Relaxed point defects in SrWN3 (P21/c)

Each is one defect in a periodic cell, named by the atoms that it adds and removes. Nearby atoms may have rearranged, and its site needn't be the most stable one. Unless it was free, the lattice is the bulk crystal's, which may come from another functional.

W in place of one N atom (N47Sr16W17, charge +7), loosely relaxed in r2SCAN+rVV10:
80
Lattice="-6.027 0 -9.4394 7.0988 -10.0485 -0.0069 -7.0988 -10.0485 0.0069" pbc="T T T"
Sr -3.812 -3.869 -9.237
N -6.519 -9.882 -9.119
N -6.192 -4.911 -8.981
N -6.734 -14.911 -8.919
N 0.86 -9.553 -8.901
Sr -3.875 -8.881 -8.794
Sr -11.007 -8.205 -8.564
Sr -4.281 -13.551 -8.548
N -8.383 -7.622 -8.058
N -1.693 -7.734 -8.007
N -0.764 -12.755 -7.948
N -9.037 -12.783 -7.714
N -3.269 -11.136 -7.669
W -6.993 -8.901 -7.622
N -3.224 -15.617 -7.451
W -0.234 -8.936 -7.547
W -6.717 -4.093 -7.457
W -7.526 -14.167 -7.403
N -10.401 -10.161 -7.088
N -5.51 -8.142 -7.015
W -1.839 -11.693 -6.756
N -4.874 -3.686 -6.815
W -1.841 -16.461 -6.697
W -9.037 -11.134 -6.594
N -6.234 -13.493 -6.405
N 0.462 -7.583 -6.398
W -1.351 -6.765 -6.384
N -0.667 -10.238 -6.262
N -7.486 -10.123 -6.201
N -7.465 -5.199 -6.175
W -3.155 -3.49 -6.178
N -1.966 -4.932 -6.071
Sr 1.814 -10.912 -5.684
Sr -5.095 -11.125 -5.605
Sr -4.908 -15.915 -5.541
Sr -5.194 -6.356 -5.361
N -2.516 -17.336 -5.207
N -2.458 -12.539 -5.249
N -2.506 -7.546 -5.214
N -2.371 -1.976 -4.923
N -3.385 -13.016 -4.475
N -3.581 -2.529 -4.469
N -3.41 -17.891 -4.429
N -3.355 -7.868 -4.32
Sr -0.972 -14.217 -3.792
Sr -0.933 -9.221 -3.828
Sr -8.034 -9.106 -3.83
Sr -0.684 -3.844 -3.794
N 1.609 -9.949 -3.367
N -5.495 -14.883 -3.254
N -5.484 -9.812 -3.326
N 1.663 -14.858 -3.175
W -4.082 -13.637 -2.868
W 3.004 -8.689 -2.907
N -0.39 -6.922 -2.945
N -0.248 -16.923 -2.802
N -0.338 -12.008 -2.784
W -4.102 -8.597 -2.755
W -4.083 -3.542 -2.799
N -7.436 -11.745 -2.584
W 1.009 -6.234 -2.102
N -2.611 -4.237 -2.132
W 1.046 -11.204 -2.021
N -2.781 -9.438 -1.95
N 4.351 -9.433 -2.013
W 1.006 -16.1 -1.864
N -2.835 -14.454 -1.896
W -6.003 -10.984 -1.894
N -4.62 -12.283 -1.623
N 2.417 -7.43 -1.593
N -4.661 -7.265 -1.466
N 2.471 -12.443 -1.436
Sr -2.141 -16.758 -0.968
Sr -2.144 -6.522 -0.99
Sr -2.09 -11.625 -0.873
Sr 4.948 -11.621 -0.828
N 0.378 -10.41 -0.498
N 0.334 -5.587 -0.495
N 0.19 -15.365 -0.314
N -6.535 -10.119 -0.303

W in place of one N atom (N47Sr16W17, charge -1), loosely relaxed in r2SCAN+rVV10:
80
Lattice="-6.027 0 -9.4394 7.0988 -10.0485 -0.0069 -7.0988 -10.0485 0.0069" pbc="T T T"
W -7.381 -14.308 -9.43
N 0.523 -9.697 -9.153
N -6.385 -9.667 -9.119
N -6.485 -4.822 -9.02
Sr -4.069 -13.563 -8.588
Sr -10.99 -8.604 -8.578
Sr -3.902 -3.462 -8.592
Sr -3.941 -8.502 -8.491
N -8.359 -12.806 -8.294
N -1.437 -12.764 -8.021
N -8.516 -7.767 -8.026
N -1.432 -7.796 -7.936
N -10.329 -10.877 -7.689
N -3.284 -15.718 -7.485
W -7.07 -8.971 -7.547
W -0.006 -8.994 -7.506
W -7.125 -3.955 -7.505
N -3.367 -10.705 -7.37
N -3.308 -5.519 -7.308
W -7.182 -13.85 -6.979
W -8.923 -11.655 -6.781
N -5.745 -3.121 -6.763
W -1.924 -16.525 -6.69
N 1.425 -8.25 -6.74
N -5.754 -8.105 -6.72
W -1.911 -6.409 -6.65
W -1.967 -11.533 -6.644
N -5.485 -13.426 -6.522
N -7.564 -10.345 -6.303
N -0.545 -10.304 -6.203
N -0.56 -15.244 -6.139
N -0.518 -5.348 -5.887
Sr 2.142 -11.001 -5.721
Sr -5.091 -16.009 -5.608
Sr -5.132 -11.18 -5.562
Sr -5.121 -5.939 -5.61
N -2.563 -17.359 -5.16
N -2.596 -7.339 -5.194
N -2.63 -2.095 -5.152
N -2.539 -12.34 -5.066
N -3.494 -17.825 -4.359
N -3.551 -7.687 -4.364
N -3.401 -2.749 -4.327
N -3.295 -12.888 -4.162
Sr -8.045 -9.154 -4.012
Sr -0.893 -9.019 -3.932
Sr -0.902 -14.045 -3.782
Sr -0.876 -4.019 -3.767
N 1.601 -9.869 -3.407
N -5.489 -9.814 -3.345
N -5.5 -4.807 -3.305
N -5.334 -14.893 -3.175
W 2.981 -8.64 -2.858
N -0.273 -17.03 -2.772
W -4.146 -8.5 -2.824
W -4.069 -3.57 -2.811
N -7.468 -11.841 -2.732
N -0.402 -11.815 -2.729
N -0.259 -6.875 -2.705
W -4.004 -13.616 -2.621
N 4.395 -9.463 -2.14
N -2.695 -9.227 -2.106
W 1.038 -16.111 -1.987
W 1.053 -11.092 -2.012
W -6.068 -11.038 -1.987
N -2.699 -4.365 -1.985
W 1.134 -6.124 -1.889
N -2.651 -14.303 -1.547
N -4.689 -12.294 -1.461
N 2.443 -12.348 -1.503
N 2.502 -7.419 -1.439
N -4.663 -7.25 -1.422
Sr -2.024 -17.207 -0.877
Sr 4.954 -11.586 -0.889
Sr -2.13 -11.28 -0.856
Sr -2.089 -6.563 -0.877
N 0.217 -15.235 -0.53
N -6.704 -10.158 -0.495
N 0.537 -10.153 -0.503
N 0.496 -5.301 -0.351

W in place of one N atom (N47Sr16W17, charge +2, atomic moments summing to 0.8 μB), loosely relaxed in r2SCAN+rVV10:
80
Lattice="-6.027 0 -9.4394 7.0988 -10.0485 -0.0069 -7.0988 -10.0485 0.0069" pbc="T T T"
N 0.661 -9.731 -9.116
N -6.437 -4.799 -9.064
N -6.401 -9.683 -8.963
Sr -11.157 -8.309 -8.557
Sr -3.942 -3.53 -8.584
Sr -3.815 -13.58 -8.54
Sr -3.964 -8.516 -8.529
N -1.484 -7.821 -8.08
N -1.355 -12.764 -7.984
N -8.531 -7.736 -7.992
N -8.736 -12.539 -7.918
W -7.276 -13.76 -7.674
W -0.047 -8.977 -7.558
N -3.393 -5.715 -7.554
W -7.091 -4.01 -7.511
N -3.384 -15.785 -7.423
W -7.085 -8.905 -7.428
N -3.315 -10.731 -7.337
N -10.474 -10.379 -7.273
N -5.731 -13.184 -6.976
W -1.943 -6.421 -6.816
N -5.71 -8.086 -6.669
N 1.22 -8.045 -6.74
N -5.721 -3.23 -6.68
W -2.013 -16.584 -6.623
W -1.906 -11.528 -6.611
W -9.138 -11.296 -6.549
N -0.603 -5.102 -6.409
N -0.525 -10.259 -6.197
N -7.681 -5.298 -6.209
N -7.589 -10.202 -6.119
Sr -5.236 -15.902 -5.67
Sr -5.132 -11.126 -5.59
Sr 1.936 -11.051 -5.599
Sr -5.049 -5.941 -5.617
N -2.52 -7.177 -5.219
N -2.706 -17.437 -5.106
N -2.431 -12.364 -5.02
N -2.621 -2.12 -5.023
N -3.66 -17.97 -4.376
N -3.424 -7.673 -4.405
N -3.489 -2.651 -4.211
N -3.195 -12.926 -4.129
Sr -0.834 -14.215 -4.018
Sr -0.84 -8.828 -4.022
Sr -8.014 -9.146 -3.863
Sr -0.942 -4.038 -3.913
N -5.36 -9.875 -3.309
N -5.457 -4.792 -3.286
N -5.277 -14.809 -3.245
N 1.391 -10.128 -3.22
W 2.842 -8.797 -2.862
W -3.992 -8.554 -2.883
N -0.292 -6.679 -2.868
N -0.254 -17.011 -2.795
N -7.323 -11.934 -2.718
W -4.061 -3.554 -2.715
W -3.876 -13.703 -2.608
N -2.521 -9.265 -2.175
N 4.305 -9.499 -2.121
W 1.127 -16.181 -2.034
W -5.945 -11.105 -1.959
W 1.13 -6.069 -1.987
N -2.653 -4.354 -1.996
N -0.404 -12.541 -1.907
W 0.992 -11.277 -1.746
N -2.565 -14.605 -1.558
N 2.37 -7.487 -1.534
N -4.552 -7.318 -1.512
N -4.532 -12.361 -1.446
N 2.51 -12.344 -1.324
Sr -2.136 -17.169 -0.998
Sr 5.077 -11.596 -0.869
Sr -2.038 -6.567 -0.9
W -0.886 -14.078 -0.786
Sr -2.28 -11.14 -0.604
N 0.46 -15.373 -0.461
N -6.578 -10.223 -0.453
N 0.429 -10.257 -0.36
N 0.493 -5.285 -0.436

W in place of one N atom (N47Sr16W17, charge +4, atomic moments summing to 0.8 μB), loosely relaxed in r2SCAN+rVV10:
80
Lattice="-6.027 0 -9.4394 7.0988 -10.0485 -0.0069 -7.0988 -10.0485 0.0069" pbc="T T T"
N 0.644 -9.731 -9.128
N -6.421 -4.782 -9.074
N -6.385 -9.679 -8.952
Sr -11.155 -8.349 -8.563
Sr -3.989 -3.493 -8.556
Sr -3.782 -13.582 -8.517
Sr -3.962 -8.509 -8.529
N -1.358 -12.751 -7.986
N -8.544 -7.757 -8.018
N -1.469 -7.81 -8.046
N -8.71 -12.604 -7.878
W -7.302 -13.8 -7.593
W -0.051 -9.004 -7.545
N -3.314 -5.658 -7.533
W -7.104 -4.011 -7.525
N -3.407 -15.803 -7.432
N -3.316 -10.722 -7.35
W -7.095 -8.901 -7.43
N -10.465 -10.447 -7.328
N -5.783 -13.077 -7.061
W -1.917 -6.428 -6.774
W -2.023 -16.598 -6.654
N -5.724 -8.085 -6.664
N 1.24 -8.113 -6.729
N -5.75 -3.243 -6.657
W -1.921 -11.531 -6.614
W -9.136 -11.315 -6.542
N -7.696 -5.313 -6.253
N -0.509 -5.146 -6.348
N -0.539 -10.279 -6.185
N -7.622 -10.192 -6.12
Sr -5.183 -16.02 -5.603
Sr -5.146 -11.045 -5.608
Sr 1.924 -11.047 -5.61
Sr -5.038 -5.93 -5.642
N -2.539 -7.183 -5.203
N -2.699 -17.441 -5.12
N -2.499 -12.365 -5.033
N -2.619 -2.108 -5.004
N -3.649 -17.976 -4.384
N -3.45 -7.675 -4.401
N -3.494 -2.629 -4.203
Sr -0.81 -14.259 -4.071
N -3.13 -12.992 -4.103
Sr -0.857 -8.831 -4.004
Sr -8.005 -9.108 -3.865
Sr -0.916 -4.054 -3.875
N -5.371 -9.866 -3.31
N -5.44 -4.789 -3.314
N -5.277 -14.803 -3.234
N 1.388 -10.128 -3.221
W 2.85 -8.796 -2.87
W -4.02 -8.542 -2.876
N -0.284 -6.679 -2.855
N -0.249 -16.946 -2.789
N -7.311 -11.935 -2.718
W -4.063 -3.534 -2.711
W -3.891 -13.697 -2.61
N -2.553 -9.239 -2.155
N 4.308 -9.508 -2.138
W 1.148 -16.136 -2.043
W -5.943 -11.103 -1.958
W 1.137 -6.076 -1.979
N -2.661 -4.336 -1.989
N -0.438 -12.548 -1.909
W 0.997 -11.265 -1.754
N -2.504 -14.678 -1.626
N 2.385 -7.491 -1.536
N -4.587 -7.293 -1.511
N -4.519 -12.377 -1.449
N 2.492 -12.327 -1.316
Sr -2.123 -17.224 -0.993
W -0.908 -14.066 -0.876
Sr 5.084 -11.597 -0.875
Sr -2.044 -6.555 -0.896
Sr -2.316 -11.069 -0.581
N 0.508 -15.222 -0.483
N -6.59 -10.224 -0.459
N 0.377 -10.28 -0.374
N 0.514 -5.289 -0.425

W in place of one N atom (N47Sr16W17, charge +6, atomic moments summing to 0.8 μB), loosely relaxed in r2SCAN+rVV10:
80
Lattice="-6.027 0 -9.4394 7.0988 -10.0485 -0.0069 -7.0988 -10.0485 0.0069" pbc="T T T"
Sr -3.789 -3.906 -9.222
N -6.51 -9.869 -9.123
N -6.196 -4.896 -8.983
N -6.737 -14.915 -8.915
N 0.846 -9.619 -8.911
Sr -3.84 -8.888 -8.759
Sr -11.009 -8.225 -8.593
Sr -4.282 -13.55 -8.547
N -1.658 -7.769 -8.063
N -8.386 -7.624 -8.06
N -0.78 -12.76 -7.935
N -9.026 -12.758 -7.72
N -3.311 -11.162 -7.644
W -6.988 -8.894 -7.624
W -0.194 -8.909 -7.547
W -6.718 -4.086 -7.453
N -3.232 -15.62 -7.449
W -7.533 -14.15 -7.411
N -10.407 -10.137 -7.072
N -5.514 -8.12 -7.018
N -4.881 -3.666 -6.809
W -1.845 -16.461 -6.698
W -1.854 -11.683 -6.746
W -9.044 -11.116 -6.592
N -6.232 -13.491 -6.41
W -1.384 -6.76 -6.395
N -0.685 -10.241 -6.282
N 0.435 -7.598 -6.315
N -7.481 -10.117 -6.202
N -7.465 -5.203 -6.176
W -3.148 -3.464 -6.18
N -1.964 -4.909 -6.061
Sr 1.787 -10.925 -5.712
Sr -5.101 -11.145 -5.6
Sr -4.934 -15.936 -5.544
Sr -5.153 -6.329 -5.375
N -2.514 -17.334 -5.206
N -2.445 -12.524 -5.222
N -2.531 -7.551 -5.23
N -2.358 -1.97 -4.916
N -3.376 -13.011 -4.454
N -3.576 -2.514 -4.463
N -3.412 -17.885 -4.43
N -3.383 -7.863 -4.32
Sr -0.934 -9.183 -3.877
Sr -0.977 -14.225 -3.79
Sr -8.021 -9.107 -3.83
Sr -0.694 -3.86 -3.789
N 1.606 -9.956 -3.388
N -5.5 -14.895 -3.267
N -5.477 -9.828 -3.335
N 1.659 -14.84 -3.172
W -4.081 -13.656 -2.863
W 2.997 -8.693 -2.919
N -0.398 -6.925 -2.912
N -0.25 -16.921 -2.808
N -0.333 -12.022 -2.769
W -4.104 -8.599 -2.765
W -4.081 -3.529 -2.796
N -7.43 -11.765 -2.578
W 1.011 -6.237 -2.094
N -2.62 -4.242 -2.128
W 1.048 -11.197 -2.025
N -2.769 -9.421 -1.955
N 4.351 -9.438 -2.038
W 1.004 -16.095 -1.868
N -2.839 -14.49 -1.898
W -5.989 -11.003 -1.898
N -4.61 -12.312 -1.603
N 2.411 -7.448 -1.591
N -4.666 -7.253 -1.474
N 2.479 -12.425 -1.43
Sr -2.139 -16.788 -0.966
Sr -2.146 -6.53 -0.992
Sr -2.092 -11.603 -0.881
Sr 4.977 -11.58 -0.805
N 0.388 -10.392 -0.505
N 0.34 -5.564 -0.499
N 0.186 -15.374 -0.311
N -6.503 -10.126 -0.32

N in place of one Sr atom (N49Sr15W16, charge +1), loosely relaxed in r2SCAN+rVV10:
80
Lattice="-6.027 0 -9.4394 7.0988 -10.0485 -0.0069 -7.0988 -10.0485 0.0069" pbc="T T T"
N -6.54 -14.818 -9.07
N -6.453 -9.849 -9.048
N -6.477 -4.794 -9.04
N 0.948 -9.484 -8.858
Sr -3.948 -8.516 -8.652
Sr -10.785 -8.361 -8.584
Sr -3.936 -3.575 -8.597
Sr -4.007 -13.62 -8.5
N -1.373 -7.748 -8.068
N -8.588 -12.736 -8.044
N -1.417 -12.75 -8.015
N -8.35 -7.731 -8.015
N -3.221 -15.847 -7.62
W -7.182 -13.977 -7.535
W -7.042 -9.039 -7.489
N -3.471 -5.806 -7.481
W -7.114 -3.961 -7.513
N -3.311 -10.661 -7.439
N -10.437 -10.551 -7.354
W 0.038 -8.793 -7.415
N -5.865 -13.065 -6.781
N -5.718 -3.148 -6.775
W -1.892 -16.537 -6.691
W -9.066 -11.465 -6.669
W -1.927 -11.458 -6.689
N -5.633 -8.289 -6.704
W -2.026 -6.477 -6.696
N -0.526 -10.127 -6.276
N 1.331 -7.731 -6.299
N -0.787 -5.131 -6.228
N -0.54 -15.257 -6.149
N -7.631 -10.283 -6.142
Sr 2.03 -11.151 -5.559
Sr -5.091 -10.984 -5.586
Sr -5.184 -6.088 -5.583
N -5.272 -17.089 -5.514
N -2.488 -17.464 -5.176
N -2.527 -12.27 -5.131
N -2.567 -7.334 -5.139
N -2.589 -2.263 -5.145
N -3.343 -18.009 -4.407
N -3.435 -12.674 -4.295
N -3.453 -7.817 -4.318
N -3.507 -2.75 -4.343
Sr -0.937 -14.102 -3.857
Sr -0.837 -4.056 -3.927
Sr -8.009 -9.17 -3.828
Sr -0.909 -9.025 -3.779
N 1.601 -9.85 -3.334
N -5.494 -4.856 -3.302
N -5.545 -14.715 -3.17
N -5.481 -9.866 -3.219
W -4.103 -13.561 -2.783
W 3.024 -8.639 -2.834
W -4.101 -3.6 -2.807
N -0.29 -17.013 -2.725
N -0.303 -11.938 -2.74
W -4.076 -8.594 -2.749
N -0.347 -6.826 -2.726
N -7.406 -11.881 -2.605
N -2.665 -4.335 -2.065
W 1.06 -16.15 -1.953
N -2.736 -14.401 -2.016
W 1.088 -11.137 -1.978
N 4.367 -9.459 -1.986
N -2.699 -9.407 -1.983
W 1.072 -6.063 -1.974
W -6.028 -11.062 -1.85
N 2.479 -7.331 -1.549
N 2.448 -12.414 -1.439
N -4.622 -12.282 -1.419
N -4.6 -7.313 -1.428
Sr -2.101 -16.592 -0.942
Sr 4.893 -11.711 -0.909
Sr -2.061 -11.6 -0.872
Sr -2.071 -6.468 -0.857
N 0.469 -10.3 -0.451
N 0.393 -15.314 -0.438
N 0.468 -5.298 -0.393
N -6.692 -10.214 -0.28

N in place of one Sr atom (N49Sr15W16, charge +3), loosely relaxed in r2SCAN+rVV10:
80
Lattice="-6.027 0 -9.4394 7.0988 -10.0485 -0.0069 -7.0988 -10.0485 0.0069" pbc="T T T"
N -6.522 -14.791 -9.078
N -6.472 -4.786 -9.07
N -6.458 -9.856 -9.026
N 0.939 -9.489 -8.875
Sr -3.962 -8.522 -8.62
Sr -10.806 -8.363 -8.615
Sr -3.917 -3.595 -8.592
Sr -4.024 -13.571 -8.493
N -1.397 -7.74 -8.1
N -1.415 -12.772 -7.997
N -8.604 -12.713 -8.029
N -8.369 -7.699 -8.013
N -3.247 -15.819 -7.537
W -7.199 -13.965 -7.539
W -7.053 -9.035 -7.475
N -3.496 -5.831 -7.479
W -7.089 -3.958 -7.528
N -3.31 -10.686 -7.443
W -0.001 -8.799 -7.446
N -10.436 -10.509 -7.321
N -5.885 -13.065 -6.766
N -5.706 -3.137 -6.787
W -1.868 -16.522 -6.703
W -1.92 -11.463 -6.688
W -9.075 -11.447 -6.653
N -5.654 -8.284 -6.694
W -2.039 -6.483 -6.71
N 1.239 -7.614 -6.392
N -0.527 -10.127 -6.282
N -7.607 -5.227 -6.17
N -0.816 -5.117 -6.248
N -7.642 -10.257 -6.118
N -5.355 -16.965 -5.639
Sr 2.009 -11.153 -5.551
Sr -5.085 -10.989 -5.589
Sr -5.172 -6.096 -5.565
N -2.616 -17.334 -5.149
N -2.52 -12.272 -5.12
N -2.558 -7.356 -5.148
N -2.601 -2.244 -5.123
N -3.245 -18.034 -4.375
N -3.429 -12.674 -4.302
N -3.431 -7.851 -4.332
N -3.515 -2.731 -4.33
Sr -0.923 -14.098 -3.869
Sr -0.818 -4.046 -3.945
Sr -7.913 -9.283 -3.766
Sr -0.92 -9.048 -3.771
N 1.597 -9.817 -3.291
N -5.494 -4.861 -3.301
N -5.529 -14.745 -3.186
N -5.447 -9.897 -3.196
N -0.29 -17.025 -2.763
W -4.093 -13.586 -2.792
N -0.291 -11.929 -2.755
W 3.024 -8.649 -2.788
W -4.109 -3.6 -2.801
W -4.06 -8.602 -2.745
N -0.321 -6.846 -2.738
N -7.387 -11.874 -2.591
N -2.662 -4.331 -2.079
W 1.051 -16.157 -1.967
N -2.723 -14.424 -2.04
W 1.083 -11.138 -1.96
N 4.368 -9.495 -1.994
W 1.085 -6.078 -1.984
N -2.69 -9.397 -1.95
W -5.994 -11.088 -1.827
N 2.492 -7.368 -1.518
N -4.596 -7.304 -1.452
N 2.453 -12.404 -1.437
N -4.598 -12.321 -1.417
Sr -2.076 -16.583 -0.939
Sr 4.915 -11.775 -0.89
Sr -2.061 -11.616 -0.873
Sr -2.061 -6.477 -0.906
N 0.38 -15.339 -0.435
N 0.453 -10.315 -0.426
N 0.461 -5.295 -0.42
N -6.676 -10.224 -0.269

N in place of one Sr atom (N49Sr15W16, charge -1), loosely relaxed in r2SCAN+rVV10:
80
Lattice="-6.027 0 -9.4394 7.0988 -10.0485 -0.0069 -7.0988 -10.0485 0.0069" pbc="T T T"
N -6.451 -14.752 -9.038
N -6.514 -9.868 -9.002
N 0.496 -9.93 -9.043
N -6.471 -4.851 -8.947
Sr -4.135 -13.225 -8.593
Sr -11.066 -8.676 -8.576
Sr -3.938 -8.518 -8.57
Sr -3.963 -3.505 -8.519
N -2.781 -15.422 -8.162
N -8.585 -12.817 -8.031
N -1.434 -12.821 -7.985
N -8.57 -7.801 -7.959
N -1.409 -7.729 -7.99
W -7.145 -13.991 -7.49
W -7.137 -9.019 -7.474
W -0.042 -9.037 -7.5
W -7.128 -3.994 -7.452
N -10.447 -10.754 -7.381
N -3.329 -10.695 -7.402
N -3.421 -5.722 -7.407
N -3.554 -15.45 -7.189
N 1.399 -8.301 -6.824
N -5.904 -12.983 -6.724
N -5.734 -8.207 -6.728
W -1.989 -6.47 -6.654
N -5.778 -3.136 -6.689
W -1.904 -16.518 -6.625
W -9.036 -11.545 -6.65
W -1.947 -11.527 -6.634
N -0.7 -5.152 -6.186
N -7.665 -10.265 -6.12
N -0.57 -10.279 -6.095
N -0.556 -15.328 -6.049
Sr 1.961 -10.984 -5.576
Sr -5.101 -10.959 -5.523
Sr -5.131 -6.074 -5.537
N -2.509 -17.414 -5.136
N -2.578 -12.363 -5.112
N -2.576 -7.292 -5.088
N -2.546 -2.329 -5.124
N -3.53 -2.738 -4.351
N -3.329 -17.944 -4.312
N -3.493 -12.754 -4.258
N -3.484 -7.779 -4.269
Sr -0.799 -4.122 -3.899
Sr -0.92 -14.099 -3.8
Sr -8.006 -9.111 -3.796
Sr -0.908 -8.978 -3.837
N 1.583 -9.81 -3.277
N -5.474 -4.849 -3.267
N -5.49 -9.829 -3.217
N -5.528 -14.823 -3.123
W 3.037 -8.623 -2.785
W -4.085 -3.581 -2.8
W -4.093 -13.626 -2.733
N -7.376 -11.96 -2.705
N -0.307 -11.925 -2.706
W -4.079 -8.599 -2.722
N -0.298 -16.978 -2.637
N -0.36 -6.865 -2.587
N -2.654 -4.336 -2.072
N -2.69 -14.434 -1.993
N 4.377 -9.505 -2.008
N -2.692 -9.43 -1.982
W 1.091 -16.143 -1.9
W -6.022 -11.138 -1.9
W 1.071 -11.099 -1.944
W 1.077 -6.1 -1.878
N 2.478 -12.335 -1.472
N -4.61 -12.358 -1.372
N 2.506 -7.352 -1.446
N -4.618 -7.339 -1.356
Sr 5.013 -11.679 -0.896
Sr -2.095 -11.616 -0.857
Sr -2.078 -16.58 -0.818
Sr -2.148 -6.471 -0.794
N 0.485 -15.252 -0.399
N -6.687 -10.355 -0.36
N 0.446 -10.335 -0.367
N 0.507 -5.305 -0.291

N in place of one Sr atom (N49Sr15W16, charge -3), loosely relaxed in r2SCAN+rVV10:
80
Lattice="-6.027 0 -9.4394 7.0988 -10.0485 -0.0069 -7.0988 -10.0485 0.0069" pbc="T T T"
N 0.513 -9.893 -9.098
N -6.43 -14.831 -9.02
N -6.389 -9.849 -9.034
N -6.441 -4.832 -8.987
Sr -3.841 -8.488 -8.558
Sr -3.98 -13.594 -8.503
Sr -10.987 -8.383 -8.503
Sr -3.866 -3.594 -8.519
N -1.393 -12.795 -8.016
N -8.517 -12.749 -8.01
N -8.346 -7.774 -7.997
N -1.311 -7.682 -8.003
N -3.126 -15.766 -7.636
N -10.327 -10.579 -7.505
W -7.009 -9.053 -7.477
W -0.016 -9.023 -7.529
N -3.484 -5.906 -7.547
W -7.076 -3.959 -7.482
W -7.084 -14.063 -7.437
N -3.309 -10.684 -7.415
N -5.797 -13.058 -6.758
N 1.435 -8.372 -6.796
N -5.697 -3.093 -6.759
W -1.862 -16.544 -6.689
W -9.028 -11.492 -6.69
W -1.932 -11.521 -6.657
N -5.619 -8.287 -6.672
W -2.004 -6.414 -6.661
N -7.571 -10.311 -6.146
N -0.569 -10.275 -6.129
N -0.172 -5.524 -6.141
N -7.585 -5.23 -6.113
N -1.414 -4.619 -6.09
Sr 2.043 -10.894 -5.687
Sr -5.137 -6.096 -5.582
Sr -5.06 -11.017 -5.546
N -2.471 -17.457 -5.188
N -2.559 -12.348 -5.123
N -2.552 -7.309 -5.131
N -2.687 -2.097 -5.127
N -3.328 -17.947 -4.349
N -3.466 -7.782 -4.314
N -3.533 -2.646 -4.302
N -3.444 -12.763 -4.247
Sr -0.815 -8.942 -3.892
Sr -0.898 -14.073 -3.848
Sr -8.014 -9.151 -3.842
Sr -0.713 -4.186 -3.838
N 1.632 -9.85 -3.332
N -5.46 -4.846 -3.304
N -5.43 -9.851 -3.242
N -5.435 -14.831 -3.092
W -4.03 -8.608 -2.761
W 3.071 -8.644 -2.832
W -4.065 -3.577 -2.803
N -0.255 -17.026 -2.719
W -4.025 -13.617 -2.706
N -7.309 -11.988 -2.684
N -0.278 -11.951 -2.665
N -0.312 -6.842 -2.631
N -2.633 -4.359 -2.081
W 1.107 -16.159 -1.954
N -2.615 -14.432 -1.973
W 1.133 -11.126 -1.962
N 4.405 -9.541 -2.043
N -2.611 -9.404 -2.039
W -5.966 -11.13 -1.894
W 1.14 -6.125 -1.882
N 2.559 -7.376 -1.464
N 2.487 -12.412 -1.406
N -4.572 -7.327 -1.417
N -4.55 -12.352 -1.339
Sr -2.023 -16.621 -0.867
Sr 5.039 -11.684 -0.911
Sr -2.044 -11.565 -0.815
Sr -2.091 -6.488 -0.811
N 0.445 -15.338 -0.438
N -6.645 -10.295 -0.392
N 0.554 -10.276 -0.429
N 0.521 -5.338 -0.32

N in place of one Sr atom (N49Sr15W16, charge -5), loosely relaxed in r2SCAN+rVV10:
80
Lattice="-6.027 0 -9.4394 7.0988 -10.0485 -0.0069 -7.0988 -10.0485 0.0069" pbc="T T T"
N 0.461 -9.832 -9.152
N -6.381 -14.818 -9.023
N -6.353 -9.847 -9.049
N -6.473 -4.834 -8.995
Sr -4.016 -13.622 -8.473
Sr -10.903 -8.722 -8.542
Sr -3.82 -8.376 -8.463
Sr -3.747 -3.584 -8.464
N -8.229 -12.615 -8.236
N -1.39 -12.787 -8.003
N -8.414 -7.902 -7.999
N -1.292 -7.613 -7.823
N -3.084 -15.782 -7.67
N -3.482 -5.897 -7.554
N -10.388 -10.998 -7.516
W -7.029 -9.146 -7.471
W 0.006 -8.998 -7.527
W -7.1 -3.993 -7.47
W -7.083 -14.06 -7.41
N -3.298 -10.648 -7.393
N 1.529 -8.462 -6.836
W -1.873 -16.619 -6.709
N -5.755 -13.113 -6.668
W -9.011 -11.809 -6.66
W -1.919 -11.499 -6.656
N -5.724 -3.173 -6.706
N -5.688 -8.319 -6.622
W -1.944 -6.161 -6.579
N -1.918 -3.9 -6.381
N -7.601 -10.451 -6.216
N -0.113 -5.549 -6.246
N -0.547 -10.257 -6.135
N -7.599 -5.3 -6.127
Sr 2.078 -10.976 -5.653
Sr -5.077 -11.054 -5.551
Sr -5.113 -6.074 -5.604
N -2.514 -17.489 -5.192
N -2.525 -12.348 -5.123
N -2.477 -7.007 -4.989
N -2.723 -1.812 -4.872
N -3.365 -17.926 -4.318
N -3.416 -12.759 -4.251
N -3.402 -7.618 -4.262
N -3.476 -2.559 -4.112
Sr -0.813 -4.2 -4.037
Sr -8.096 -9.256 -3.907
Sr -0.798 -8.851 -3.94
Sr -0.898 -14.142 -3.845
N -5.412 -9.837 -3.277
N 1.618 -9.824 -3.321
N -5.459 -4.891 -3.301
N -5.486 -14.793 -3.131
W -4.005 -8.572 -2.79
W 3.054 -8.632 -2.797
N -0.288 -17.083 -2.705
W -4.048 -13.614 -2.731
N -7.297 -11.987 -2.743
N -0.207 -12.021 -2.701
W -4.074 -3.604 -2.735
N -0.31 -6.848 -2.597
N -2.567 -9.375 -2.103
W 1.093 -16.216 -1.958
N -2.666 -14.473 -1.99
W 1.168 -11.151 -1.969
N 4.373 -9.555 -2.018
N -2.614 -4.386 -2.045
W -5.976 -11.111 -1.936
W 1.125 -6.079 -1.88
N -4.562 -12.331 -1.379
N -4.576 -7.4 -1.379
N 2.544 -7.341 -1.437
N 2.483 -12.436 -1.325
Sr 5.045 -11.717 -0.927
Sr -2.006 -11.543 -0.933
Sr -1.995 -16.611 -0.781
Sr -2.107 -6.508 -0.798
N 0.557 -10.284 -0.465
N 0.442 -15.383 -0.448
N -6.7 -10.272 -0.446
N 0.52 -5.291 -0.322
